Relaxed point defects in CuAgP2S2 (P21/m)

Each is one defect in a periodic cell, named by the atoms that it adds and removes. Nearby atoms may have rearranged, and its site needn't be the most stable one. Unless it was free, the lattice is the bulk crystal's, which may come from another functional.

One interstitial Cu atom (Ag12Cu13P24S24, charge -1), loosely relaxed in r2SCAN:
73
Lattice="-0.0944 0 -11.1119 -11.527 0 -0.1559 -0.0472 10.6695 -5.5559" pbc="T T T"
S -7.868 7.951 -15.332
P -11.529 7.994 -14.793
Ag -4.091 8.071 -14.514
Ag -7.642 6.239 -13.423
Ag -7.676 9.59 -13.364
P -0.252 6.234 -13.162
P -0.244 9.797 -13.132
S -3.88 6.282 -12.671
S -3.89 9.777 -12.575
S -3.966 2.683 -12.513
S -9.976 2.666 -12.333
S -9.934 6.249 -12.306
S -9.94 9.81 -12.244
P -5.819 6.462 -11.901
P -5.841 9.889 -11.866
P -5.879 2.667 -11.571
Cu -1.897 2.673 -11.587
Cu -1.849 6.216 -11.624
Cu -1.828 9.797 -11.572
Cu -9.944 0.839 -10.821
Cu -9.941 4.474 -10.841
Cu -9.883 8.002 -10.781
P -5.791 0.617 -10.611
Cu -8.186 2.656 -10.555
P -5.788 4.71 -10.605
P -5.858 8.175 -10.469
S -1.798 0.879 -10.102
S -1.79 4.439 -10.1
S -1.773 7.974 -10.118
S -7.776 0.623 -9.815
S -7.779 4.691 -9.82
S -7.821 8.04 -9.757
P -11.493 0.869 -9.231
P -11.481 4.441 -9.24
P -11.478 7.983 -9.231
Ag -4.079 0.755 -8.965
Ag -4.066 4.576 -8.97
Ag -4.028 7.978 -8.957
Ag -7.589 2.641 -7.96
Ag -7.6 9.757 -7.875
Ag -7.631 6.336 -7.812
P -0.177 2.684 -7.596
P -0.196 6.224 -7.58
P -0.204 9.795 -7.61
S -3.864 2.654 -7.162
S -3.835 9.734 -7.115
S -3.838 6.218 -7.036
S -9.849 2.676 -6.756
S -9.897 6.196 -6.69
S -9.89 9.766 -6.748
P -5.795 2.653 -6.382
P -5.778 9.536 -6.358
P -5.79 6.095 -6.322
Cu -1.818 2.681 -6.092
Cu -1.8 9.793 -6.066
Cu -1.782 6.213 -6.027
Cu -9.839 0.935 -5.2
Cu -9.835 4.388 -5.181
Cu -9.839 7.98 -5.233
P -5.837 0.969 -4.896
P -5.839 4.373 -4.899
P -5.811 7.83 -4.933
S -1.801 0.896 -4.553
S -1.734 8.015 -4.564
S -1.798 4.432 -4.55
S -7.787 0.934 -4.153
S -7.781 4.411 -4.141
P -11.484 0.9 -3.697
P -11.484 4.41 -3.691
Ag -4.071 1.001 -3.292
Ag -4.065 4.378 -3.303
Ag -7.452 2.642 -2.197
P -0.239 2.677 -2.051

One interstitial Cu atom (Ag12Cu13P24S24, charge -3), loosely relaxed in r2SCAN:
73
Lattice="-0.0944 0 -11.1119 -11.527 0 -0.1559 -0.0472 10.6695 -5.5559" pbc="T T T"
S -7.883 8.011 -15.334
P -11.526 7.87 -14.774
Ag -4.136 8.063 -14.504
Ag -7.661 6.254 -13.452
Ag -7.678 9.795 -13.438
P -0.27 6.147 -13.191
P -0.255 9.632 -13.207
S -3.933 6.262 -12.662
S -3.903 9.78 -12.548
S -9.952 6.238 -12.329
S -9.952 9.74 -12.283
S -9.965 2.666 -12.213
P -5.881 6.375 -11.872
P -5.879 9.912 -11.864
P -5.842 2.606 -11.794
Cu -1.886 6.293 -11.649
Cu -1.8 9.783 -11.587
Cu -1.828 2.698 -11.511
Cu -9.879 0.793 -10.756
Cu -9.875 4.531 -10.774
Cu -9.89 7.997 -10.776
P -5.856 4.519 -10.659
P -5.859 0.725 -10.613
P -5.878 8.137 -10.523
S -1.776 8.019 -10.087
S -1.725 0.831 -10.03
S -1.722 4.548 -10.025
S -7.79 0.838 -9.811
S -7.791 4.437 -9.836
S -7.823 7.977 -9.771
P -11.464 8.114 -9.193
P -11.385 0.705 -9.109
P -11.375 4.628 -9.123
Ag -4.143 0.596 -8.98
Ag -4.183 4.735 -8.992
Ag -4.071 7.994 -8.966
Cu -2.474 2.69 -8.837
Ag -7.639 2.647 -7.974
P -0.173 2.684 -7.857
Ag -7.611 6.133 -7.925
Ag -7.633 9.738 -7.919
P -0.186 6.371 -7.643
P -0.214 9.872 -7.629
S -3.867 9.765 -7.116
S -3.851 2.651 -7.014
S -3.847 6.227 -7.021
S -9.896 2.656 -6.814
S -9.899 9.764 -6.758
S -9.876 6.226 -6.74
P -5.861 2.694 -6.391
P -5.825 9.604 -6.374
P -5.826 6.121 -6.34
Cu -1.675 2.707 -6.184
Cu -1.749 6.24 -6.056
Cu -1.815 9.755 -6.074
Cu -9.862 0.92 -5.29
Cu -9.863 4.384 -5.265
Cu -9.852 7.959 -5.233
P -5.843 7.885 -4.959
P -5.862 1.005 -4.92
P -5.867 4.407 -4.903
S -1.724 0.93 -4.583
S -1.748 4.424 -4.568
S -1.752 7.997 -4.541
S -7.817 0.903 -4.194
S -7.819 4.436 -4.171
P -11.427 0.942 -3.682
P -11.439 4.385 -3.679
Ag -4.024 0.987 -3.38
Ag -4.038 4.405 -3.352
Ag -7.564 2.621 -2.253
P -0.163 2.68 -2.018
S -3.783 2.664 -1.455

One interstitial Cu atom (Ag12Cu13P24S24, charge -2, atomic moments summing to 0.4 μB), loosely relaxed in r2SCAN:
73
Lattice="-0.0944 0 -11.1119 -11.527 0 -0.1559 -0.0472 10.6695 -5.5559" pbc="T T T"
S -7.893 8.027 -15.323
P -11.524 7.874 -14.775
Ag -4.118 8.051 -14.518
Ag -7.676 6.25 -13.45
Ag -7.684 9.792 -13.43
P -0.266 6.149 -13.19
P -0.254 9.641 -13.206
S -3.92 6.231 -12.671
S -3.892 9.753 -12.563
S -9.953 6.235 -12.323
S -9.953 9.736 -12.287
S -9.956 2.671 -12.215
P -5.835 2.62 -11.856
P -5.866 6.307 -11.902
P -5.867 9.858 -11.881
Cu -1.875 6.296 -11.646
Cu -1.797 9.784 -11.588
Cu -1.825 2.694 -11.54
Cu -9.891 0.805 -10.769
Cu -9.891 4.522 -10.776
Cu -9.896 7.991 -10.779
P -5.883 0.785 -10.56
P -5.88 4.484 -10.591
P -5.891 8.08 -10.508
S -1.778 8.022 -10.087
S -1.724 0.841 -10.038
S -1.722 4.535 -10.038
S -7.817 0.869 -9.792
S -7.816 4.435 -9.81
S -7.835 7.969 -9.762
P -11.464 8.111 -9.196
P -11.388 0.72 -9.117
P -11.382 4.607 -9.122
Ag -4.14 0.616 -8.957
Ag -4.164 4.725 -8.972
Ag -4.065 7.988 -8.969
Cu -2.475 2.691 -8.83
Ag -7.663 2.648 -7.928
Ag -7.628 6.15 -7.898
Ag -7.64 9.744 -7.912
P -0.18 2.677 -7.834
P -0.192 6.365 -7.65
P -0.212 9.877 -7.628
S -3.856 9.782 -7.123
S -3.832 2.645 -7.003
S -3.835 6.238 -7.026
S -9.908 2.646 -6.789
S -9.899 9.766 -6.755
S -9.887 6.226 -6.739
P -5.844 2.685 -6.397
P -5.811 9.67 -6.386
P -5.814 6.164 -6.349
Cu -1.665 2.698 -6.154
Cu -1.743 6.238 -6.054
Cu -1.81 9.764 -6.074
Cu -9.86 0.894 -5.283
Cu -9.859 4.393 -5.271
Cu -9.857 7.964 -5.237
P -5.867 0.974 -4.927
P -5.875 4.425 -4.914
P -5.853 7.94 -4.943
S -1.719 0.924 -4.58
S -1.736 4.426 -4.571
S -1.745 7.997 -4.549
S -7.817 0.896 -4.193
S -7.821 4.446 -4.176
P -11.422 0.94 -3.684
P -11.429 4.385 -3.686
Ag -4.007 0.974 -3.416
Ag -4.018 4.415 -3.402
Ag -7.586 2.639 -2.277
P -0.15 2.684 -2.021
S -3.779 2.667 -1.485

One interstitial P atom (Ag12Cu12P25S24, charge +1), loosely relaxed in r2SCAN:
73
Lattice="-0.0944 0 -11.1119 -11.527 0 -0.1559 -0.0472 10.6695 -5.5559" pbc="T T T"
S -7.895 7.996 -15.29
P -11.526 7.989 -14.792
Ag -4.087 7.86 -14.443
Ag -7.698 9.817 -13.476
Ag -7.693 6.223 -13.421
P -0.252 6.213 -13.185
P -0.245 9.781 -13.152
S -3.881 9.698 -12.65
S -3.943 6.098 -12.515
S -9.916 2.625 -12.298
S -9.965 6.242 -12.295
S -9.93 9.795 -12.302
P -5.847 9.929 -11.983
P -5.711 2.329 -11.885
P -5.896 6.447 -11.885
Cu -1.818 2.567 -11.648
Cu -1.837 6.228 -11.618
Cu -1.839 9.743 -11.607
Cu -9.951 4.417 -10.908
Cu -9.876 0.82 -10.823
Cu -9.899 8.041 -10.836
P -5.852 0.528 -10.533
P -5.878 8.246 -10.546
S -1.699 4.379 -10.209
S -1.759 0.846 -10.115
S -1.775 7.962 -10.115
P -5.426 3.333 -9.974
P -6.168 5.325 -9.971
S -7.808 0.842 -9.861
S -7.835 8.04 -9.834
S -8.164 4.72 -9.627
P -11.45 0.845 -9.255
P -11.459 4.409 -9.249
P -11.462 7.971 -9.25
Ag -4.021 0.799 -8.963
Ag -4.05 8.037 -8.999
Ag -3.661 4.573 -8.761
Ag -7.394 2.794 -8.172
Ag -7.616 9.698 -7.897
Ag -7.747 6.533 -7.693
P -0.114 2.643 -7.599
P -0.231 6.223 -7.584
P -0.193 9.764 -7.613
S -3.831 9.741 -7.079
S -3.79 2.566 -7
S -3.859 6.29 -6.998
S -9.743 2.637 -6.809
S -9.881 9.747 -6.758
S -9.985 6.205 -6.622
P -5.781 9.505 -6.386
P -5.752 2.671 -6.339
P -5.824 6.133 -6.303
Cu -1.694 2.64 -6.041
Cu -1.789 6.212 -5.988
Cu -1.784 9.732 -6.048
Cu -9.754 0.891 -5.254
Cu -9.779 4.327 -5.241
Cu -9.837 8.025 -5.215
P -5.815 0.95 -4.92
P -5.82 4.402 -4.873
P -5.835 7.846 -4.859
S -1.686 0.845 -4.582
S -1.722 4.399 -4.551
S -1.751 7.983 -4.523
S -7.75 0.883 -4.149
S -7.766 4.414 -4.122
P -11.388 0.843 -3.713
P -11.41 4.392 -3.7
Ag -3.945 0.807 -3.447
Ag -3.982 4.44 -3.35
Ag -7.484 2.648 -2.233
P -0.114 2.631 -2.066
S -3.706 2.553 -1.6

One interstitial P atom (Ag12Cu12P25S24, charge +3), loosely relaxed in r2SCAN:
73
Lattice="-0.0944 0 -11.1119 -11.527 0 -0.1559 -0.0472 10.6695 -5.5559" pbc="T T T"
S -7.872 8.018 -15.37
P -11.516 7.995 -14.806
Ag -4.053 8.02 -14.525
Ag -7.654 6.265 -13.426
Ag -7.668 9.433 -13.323
P -0.239 6.234 -13.169
P -0.219 9.761 -13.145
S -3.84 6.217 -12.687
S -3.87 9.748 -12.635
S -10.024 2.686 -12.42
S -9.936 6.243 -12.287
S -9.931 9.778 -12.254
P -5.869 2.665 -11.916
P -5.775 6.264 -11.948
P -5.804 9.762 -11.886
Cu -1.906 2.674 -11.626
Cu -1.835 6.232 -11.622
Cu -1.83 9.764 -11.607
Cu -9.989 0.858 -10.894
Cu -10.025 4.469 -10.868
Cu -9.879 7.99 -10.79
P -5.716 0.867 -10.493
P -5.727 4.493 -10.518
P -5.835 8.013 -10.449
S -1.777 4.442 -10.154
S -1.756 0.9 -10.146
S -1.766 7.988 -10.145
P -8.769 2.674 -9.997
S -7.816 7.993 -9.77
S -7.669 4.611 -9.69
S -7.626 0.716 -9.619
P -11.499 0.881 -9.218
P -11.535 4.466 -9.209
P -11.484 8.01 -9.243
Ag -3.99 7.947 -8.955
Ag -3.956 0.855 -8.913
Ag -3.982 4.453 -8.924
Ag -7.589 9.763 -7.884
Ag -7.64 6.445 -7.773
Ag -7.728 2.649 -7.703
P -0.212 2.674 -7.578
P -0.201 6.26 -7.583
P -0.198 9.798 -7.614
S -3.88 2.646 -7.094
S -3.825 6.197 -7.075
S -3.788 9.732 -7.121
S -9.899 6.206 -6.711
S -9.883 9.764 -6.747
S -9.974 2.666 -6.605
P -5.724 9.755 -6.394
P -5.797 2.67 -6.305
P -5.765 6.229 -6.338
Cu -1.84 2.697 -6.038
Cu -1.802 6.266 -6.035
Cu -1.782 9.797 -6.035
Cu -9.841 7.984 -5.264
Cu -9.845 0.846 -5.22
Cu -9.837 4.46 -5.201
P -5.846 0.885 -4.887
P -5.849 4.463 -4.871
P -5.798 8.012 -4.909
S -1.78 0.871 -4.621
S -1.775 4.471 -4.604
S -1.717 8.022 -4.573
S -7.804 0.887 -4.18
S -7.803 4.479 -4.161
P -11.498 0.892 -3.729
P -11.489 4.447 -3.719
Ag -3.994 0.874 -3.402
Ag -3.99 4.438 -3.398
Ag -7.552 2.652 -2.372
P -0.27 2.678 -2.143
S -3.837 2.631 -1.557

One interstitial P atom (Ag12Cu12P25S24, charge -1), loosely relaxed in r2SCAN:
73
Lattice="-0.0944 0 -11.1119 -11.527 0 -0.1559 -0.0472 10.6695 -5.5559" pbc="T T T"
S -7.929 8.007 -15.244
P -11.542 7.978 -14.803
Ag -4.106 7.858 -14.443
Ag -7.737 9.898 -13.491
Ag -7.685 6.189 -13.399
P -0.273 6.22 -13.186
P -0.261 9.778 -13.162
S -3.9 9.727 -12.659
S -3.961 6.125 -12.511
S -9.872 2.624 -12.341
S -9.982 6.221 -12.306
S -9.954 9.774 -12.289
P -5.877 9.903 -12.001
P -5.609 2.393 -11.922
P -5.916 6.389 -11.823
Cu -1.833 2.576 -11.682
Cu -1.844 6.214 -11.618
Cu -1.845 9.727 -11.614
Cu -9.917 4.388 -10.924
Cu -9.882 0.856 -10.813
Cu -9.912 7.985 -10.814
P -5.827 0.597 -10.571
P -5.911 8.222 -10.55
S -1.668 4.377 -10.199
S -1.777 0.859 -10.108
P -5.124 3.371 -10.084
S -1.794 7.952 -10.099
S -7.785 0.889 -9.895
P -6.124 5.187 -9.936
S -7.853 8.072 -9.814
S -8.145 4.693 -9.62
P -11.461 0.851 -9.252
P -11.412 4.378 -9.276
P -11.476 7.957 -9.238
Ag -4.08 8.074 -9.001
Ag -4.046 0.861 -8.939
Ag -3.517 4.733 -8.645
Ag -7.342 2.731 -8.135
Ag -7.634 9.704 -7.877
Ag -7.746 6.444 -7.726
P -0.147 2.645 -7.594
P -0.229 6.194 -7.604
P -0.2 9.771 -7.61
S -3.791 2.627 -6.97
S -3.848 9.735 -7.048
S -3.908 6.38 -6.923
S -9.79 2.636 -6.81
S -9.894 9.761 -6.741
S -9.988 6.214 -6.631
P -5.805 9.523 -6.36
P -5.761 2.679 -6.339
P -5.871 6.148 -6.27
Cu -1.71 2.639 -6.029
Cu -1.79 6.152 -6.019
Cu -1.781 9.747 -6.04
Cu -9.76 0.904 -5.255
Cu -9.823 4.326 -5.237
Cu -9.842 8.021 -5.211
P -5.828 0.925 -4.945
P -5.854 4.405 -4.859
P -5.881 7.859 -4.832
S -1.668 0.825 -4.593
S -1.742 4.39 -4.528
S -1.763 7.963 -4.546
S -7.748 0.902 -4.151
S -7.807 4.417 -4.132
P -11.374 0.839 -3.713
P -11.417 4.395 -3.694
Ag -3.956 0.679 -3.518
Ag -4.017 4.481 -3.342
Ag -7.422 2.667 -2.222
P -0.102 2.634 -2.059
S -3.648 2.466 -1.767

One interstitial P atom (Ag12Cu12P25S24, charge -3), loosely relaxed in r2SCAN:
73
Lattice="-0.0944 0 -11.1119 -11.527 0 -0.1559 -0.0472 10.6695 -5.5559" pbc="T T T"
P -11.439 7.998 -14.804
Ag -3.969 7.912 -14.493
Ag -7.61 6.04 -13.401
Ag -7.542 9.412 -13.335
P -0.212 6.217 -13.207
P -0.159 9.747 -13.173
S -3.768 9.727 -12.704
S -3.881 6.164 -12.616
S -3.818 2.629 -12.377
S -9.912 6.123 -12.312
S -9.85 9.672 -12.312
S -11.244 2.67 -12.11
P -6.521 2.809 -11.889
P -5.671 9.787 -11.914
P -5.806 6.246 -11.834
P -8.6 2.803 -11.656
Cu -1.756 9.717 -11.678
Cu -1.807 6.208 -11.634
Cu -1.884 2.655 -11.383
Cu -9.844 7.881 -10.799
Cu -9.65 1.039 -10.558
Cu -9.67 4.509 -10.559
P -5.885 1.003 -10.49
P -5.912 4.492 -10.379
P -5.792 8.04 -10.439
S -1.722 7.993 -10.118
S -1.767 4.551 -9.974
S -1.757 0.811 -9.941
S -7.768 8.018 -9.775
S -7.668 0.615 -9.483
S -7.699 4.689 -9.351
P -11.405 0.875 -9.193
P -11.425 4.468 -9.187
P -11.416 7.966 -9.237
Ag -4.088 0.951 -8.939
Ag -4.043 4.437 -8.934
Ag -3.958 8.034 -8.922
Ag -7.559 2.595 -7.879
Ag -7.601 9.798 -7.829
Ag -7.515 6.581 -7.698
P -0.151 2.689 -7.561
P -0.139 6.249 -7.6
P -0.16 9.816 -7.634
S -3.754 2.662 -7.081
S -3.804 6.226 -7.082
S -3.818 9.783 -7.07
S -9.835 2.711 -6.711
S -9.831 6.333 -6.731
S -9.875 9.937 -6.707
P -5.697 2.716 -6.356
P -5.748 9.857 -6.299
P -5.691 6.32 -6.241
Cu -1.759 6.346 -6.128
Cu -1.755 9.872 -6.06
Cu -1.735 2.703 -6.001
Cu -9.858 0.853 -5.373
Cu -9.741 4.549 -5.261
Cu -9.765 8.125 -5.255
P -5.695 0.928 -4.953
P -5.735 8.08 -4.853
P -5.758 4.455 -4.844
S -1.756 0.792 -4.689
S -1.756 4.588 -4.696
S -7.704 0.573 -4.551
S -1.655 8.042 -4.573
S -7.723 4.314 -4.188
S -7.71 7.837 -4.214
P -11.433 0.793 -3.815
P -11.438 4.547 -3.826
Ag -3.966 1.19 -3.277
Ag -3.929 4.138 -3.268
Ag -8.196 2.05 -2.768
P -0.732 2.666 -2.509

One interstitial P atom (Ag12Cu12P25S24, charge +2, atomic moments summing to 0.6 μB), relaxed in r2SCAN:
73
Lattice="-0.0944 0 -11.1119 -11.527 0 -0.1559 -0.0472 10.6695 -5.5559" pbc="T T T"
S -7.876 8.035 -15.351
P -11.514 7.979 -14.807
Ag -4.064 8.007 -14.516
Ag -7.631 6.246 -13.431
Ag -7.681 9.491 -13.335
P -0.253 6.243 -13.171
P -0.241 9.762 -13.152
S -3.838 6.209 -12.664
S -3.883 9.747 -12.638
S -10.021 2.69 -12.432
S -9.922 6.28 -12.326
S -9.931 9.798 -12.283
P -5.814 2.656 -11.941
P -5.774 6.254 -11.936
P -5.816 9.76 -11.887
Cu -1.884 2.68 -11.634
Cu -1.823 6.241 -11.613
Cu -1.836 9.76 -11.623
Cu -10.039 0.873 -10.93
Cu -10.021 4.504 -10.916
Cu -9.882 8.019 -10.786
P -5.7 0.873 -10.511
P -5.71 4.472 -10.52
P -5.85 8.01 -10.448
S -1.767 0.89 -10.144
S -1.772 4.44 -10.142
S -1.779 7.992 -10.117
P -8.845 2.668 -9.905
S -7.824 7.966 -9.761
S -7.631 0.802 -9.666
S -7.672 4.534 -9.717
P -11.494 0.853 -9.232
P -11.502 4.472 -9.23
P -11.476 8.004 -9.248
Ag -4.006 7.985 -8.958
Ag -3.948 0.882 -8.912
Ag -3.964 4.456 -8.921
Ag -7.594 9.747 -7.872
Ag -7.635 6.418 -7.784
Ag -7.766 2.605 -7.572
P -0.224 2.682 -7.605
P -0.208 6.271 -7.596
P -0.218 9.79 -7.614
S -3.873 2.653 -7.081
S -3.83 6.217 -7.077
S -3.789 9.752 -7.111
S -9.886 9.756 -6.768
S -9.892 6.214 -6.737
S -10.013 2.669 -6.577
P -5.725 9.737 -6.388
P -5.786 2.654 -6.285
P -5.766 6.212 -6.338
Cu -1.815 2.693 -6.066
Cu -1.784 6.275 -6.042
Cu -1.778 9.776 -6.041
Cu -9.842 7.97 -5.255
Cu -9.839 0.834 -5.187
Cu -9.835 4.481 -5.195
P -5.849 0.873 -4.873
P -5.851 4.459 -4.872
P -5.805 8 -4.907
S -1.766 0.872 -4.616
S -1.769 4.464 -4.605
S -1.731 8.01 -4.55
S -7.805 0.87 -4.159
S -7.805 4.476 -4.156
P -11.481 0.868 -3.718
P -11.476 4.444 -3.721
Ag -3.972 0.856 -3.424
Ag -3.98 4.482 -3.416
Ag -7.558 2.653 -2.331
P -0.263 2.681 -2.151
S -3.798 2.643 -1.586

One interstitial P atom (Ag12Cu12P25S24, charge -2, atomic moments summing to 0.6 μB), loosely relaxed in r2SCAN:
73
Lattice="-0.0944 0 -11.1119 -11.527 0 -0.1559 -0.0472 10.6695 -5.5559" pbc="T T T"
S -7.814 7.841 -15.274
P -11.459 8.005 -14.798
Ag -3.988 7.91 -14.493
Ag -7.61 5.973 -13.391
Ag -7.537 9.516 -13.364
P -0.228 6.238 -13.177
P -0.176 9.779 -13.172
S -3.74 9.696 -12.683
S -3.891 6.162 -12.603
S -3.889 2.659 -12.409
S -9.915 6.201 -12.317
S -9.861 9.727 -12.328
S -11.133 2.719 -11.912
P -8.419 2.893 -11.894
P -5.656 9.792 -11.937
P -6.316 2.806 -11.826
P -5.817 6.251 -11.826
Cu -1.823 6.224 -11.617
Cu -1.746 9.78 -11.635
Cu -1.907 2.694 -11.382
Cu -9.688 1.117 -10.805
Cu -9.837 7.962 -10.807
Cu -9.685 4.513 -10.703
P -5.916 0.936 -10.431
P -5.798 8.047 -10.431
P -5.912 4.509 -10.332
S -1.721 8.019 -10.11
S -1.773 0.821 -9.966
S -1.779 4.572 -9.96
S -7.769 7.976 -9.761
S -7.782 0.674 -9.559
S -7.752 4.633 -9.391
P -11.409 0.879 -9.216
P -11.417 4.467 -9.197
P -11.412 7.978 -9.237
Ag -4.091 0.887 -8.919
Ag -4.047 4.472 -8.893
Ag -3.961 8.034 -8.915
Ag -7.571 2.57 -7.865
Ag -7.603 9.783 -7.854
Ag -7.533 6.482 -7.7
P -0.158 2.689 -7.569
P -0.133 6.244 -7.596
P -0.176 9.793 -7.605
S -3.739 2.641 -7.096
S -3.787 6.24 -7.052
S -3.838 9.801 -7.063
S -9.847 2.713 -6.709
S -9.834 6.311 -6.71
S -9.878 9.885 -6.704
P -5.688 2.71 -6.385
P -5.695 6.303 -6.253
P -5.771 9.825 -6.292
Cu -1.732 6.297 -6.092
Cu -1.777 9.854 -6.051
Cu -1.735 2.701 -6.001
Cu -9.924 0.874 -5.352
Cu -9.753 4.535 -5.241
Cu -9.759 8.08 -5.221
P -5.696 0.923 -4.985
P -5.758 4.451 -4.88
P -5.761 8.052 -4.844
S -7.704 0.484 -4.669
S -1.755 0.837 -4.609
S -1.735 4.543 -4.632
S -1.668 8.025 -4.569
S -7.711 4.297 -4.216
P -11.422 4.512 -3.759
P -11.435 0.815 -3.737
Ag -3.995 1.158 -3.284
Ag -3.946 4.199 -3.297
Ag -8.17 1.952 -2.903
P -0.629 2.674 -2.346

One interstitial S atom (Ag12Cu12P24S25, charge -2), loosely relaxed in r2SCAN:
73
Lattice="-0.0944 0 -11.1119 -11.527 0 -0.1559 -0.0472 10.6695 -5.5559" pbc="T T T"
S -7.96 8.019 -15.257
P -11.538 7.966 -14.807
Ag -4.16 7.948 -14.449
Ag -7.712 9.791 -13.4
Ag -7.55 6.326 -13.326
P -0.252 6.242 -13.154
P -0.276 9.763 -13.15
S -3.94 9.825 -12.688
S -3.902 6.261 -12.545
S -10.033 2.613 -12.283
S -9.933 6.256 -12.324
S -9.982 9.764 -12.259
P -5.961 2.156 -12.028
P -5.87 9.947 -11.903
P -5.83 6.366 -11.663
Cu -1.943 2.605 -11.62
Cu -1.841 6.232 -11.622
Cu -1.913 9.771 -11.642
P -6.099 4.137 -10.998
Cu -9.915 4.451 -10.939
Cu -9.89 0.813 -10.772
Cu -9.834 7.976 -10.748
P -5.926 0.574 -10.49
P -5.812 8.232 -10.508
S -1.638 4.42 -10.176
S -1.802 0.864 -10.08
S -1.763 7.988 -10.101
S -7.93 4.319 -9.994
S -7.855 0.854 -9.75
S -7.764 7.941 -9.747
S -4.926 3.7 -9.437
P -11.373 4.409 -9.272
P -11.485 0.855 -9.229
P -11.452 7.972 -9.226
Ag -4.083 1.064 -8.958
Ag -4.009 8.271 -8.936
Ag -3.338 5.402 -8.702
Ag -7.454 5.94 -8.075
Ag -7.515 2.751 -7.947
Ag -7.669 9.647 -7.874
P -0.166 2.682 -7.588
P -0.137 6.186 -7.589
P -0.222 9.763 -7.587
S -3.894 9.831 -6.96
S -3.834 2.682 -6.827
S -9.796 6.197 -6.776
S -9.84 2.674 -6.747
S -3.891 6.54 -6.708
S -9.919 9.744 -6.713
P -5.803 2.722 -6.253
P -5.876 6.093 -6.265
P -5.859 9.513 -6.317
Cu -1.706 2.701 -5.991
Cu -1.697 6.126 -6.013
Cu -1.792 9.741 -6.006
Cu -9.874 0.903 -5.265
Cu -9.828 4.439 -5.203
Cu -9.847 7.922 -5.244
P -5.86 0.967 -4.913
P -5.892 4.414 -4.786
P -5.922 7.819 -4.844
S -1.741 0.848 -4.575
S -1.796 4.416 -4.461
S -1.762 7.959 -4.528
S -7.827 0.746 -4.264
S -7.844 4.451 -4.044
P -11.448 0.854 -3.694
P -11.45 4.421 -3.676
Ag -4.004 0.809 -3.428
Ag -4.116 4.496 -3.212
Ag -7.739 2.425 -2.387
P -0.229 2.648 -2.05
S -3.883 2.537 -1.565

One interstitial S atom (Ag12Cu12P24S25, charge -4), loosely relaxed in r2SCAN:
73
Lattice="-0.0944 0 -11.1119 -11.527 0 -0.1559 -0.0472 10.6695 -5.5559" pbc="T T T"
S -7.943 8.038 -15.256
P -11.63 8.01 -14.662
Ag -4.279 7.961 -14.437
Ag -7.689 6.088 -13.421
Ag -7.793 9.826 -13.411
P -0.327 6.21 -13.126
P -0.404 9.665 -12.931
S -3.88 6.172 -12.616
S -3.998 9.699 -12.595
S -3.649 2.64 -12.442
S -10 6.265 -12.277
S -10.025 9.711 -12.165
P -5.64 2.617 -11.858
P -5.83 6.038 -11.891
P -5.959 9.607 -11.85
Cu -9.212 1.2 -11.644
Cu -9.223 4.226 -11.646
Cu -1.84 6.158 -11.495
Cu -2.03 9.645 -11.452
Cu -1.104 2.621 -11.385
Cu -9.98 7.951 -10.624
S -10.527 2.794 -10.455
P -5.939 7.841 -10.525
P -5.805 0.904 -10.419
P -5.764 4.38 -10.434
S -1.712 4.409 -9.973
S -1.885 7.922 -9.967
S -1.739 0.846 -9.947
S -7.8 0.923 -9.868
S -7.757 4.457 -9.904
S -7.872 7.951 -9.725
P -11.382 4.18 -9.059
P -11.582 7.985 -9.066
P -11.488 0.712 -8.938
Ag -3.965 4.526 -8.878
Ag -4.185 8.032 -8.942
Ag -4.023 0.88 -8.842
Ag -7.706 2.705 -7.927
Ag -7.789 6.143 -7.868
Ag -7.681 9.838 -7.874
P -0.299 9.861 -7.59
P -0.312 2.526 -7.384
P -0.388 6.424 -7.427
S -3.951 2.711 -7.056
S -3.89 9.809 -7.085
S -3.944 6.33 -7.035
S -9.986 9.837 -6.695
S -9.939 2.645 -6.614
S -10.001 6.363 -6.64
P -5.919 6.42 -6.35
P -5.916 2.757 -6.288
P -5.827 9.878 -6.336
Cu -1.857 9.817 -5.984
Cu -1.972 2.636 -5.929
Cu -1.984 6.448 -5.902
Cu -9.89 4.53 -5.274
Cu -9.843 0.835 -5.192
P -5.814 0.826 -5.135
P -5.835 4.615 -5.071
Cu -9.94 8.076 -5.103
P -5.916 8.131 -4.927
S -1.879 4.523 -4.574
S -1.903 0.817 -4.508
S -1.871 8.105 -4.36
S -7.735 0.822 -4.279
S -7.777 4.499 -4.291
P -11.538 0.881 -3.761
P -11.536 4.492 -3.784
Ag -4.199 1.09 -3.345
Ag -4.153 4.304 -3.338
Ag -6.811 2.652 -2.735
S -9.495 2.671 -2.254
P -0.063 2.697 -2.244
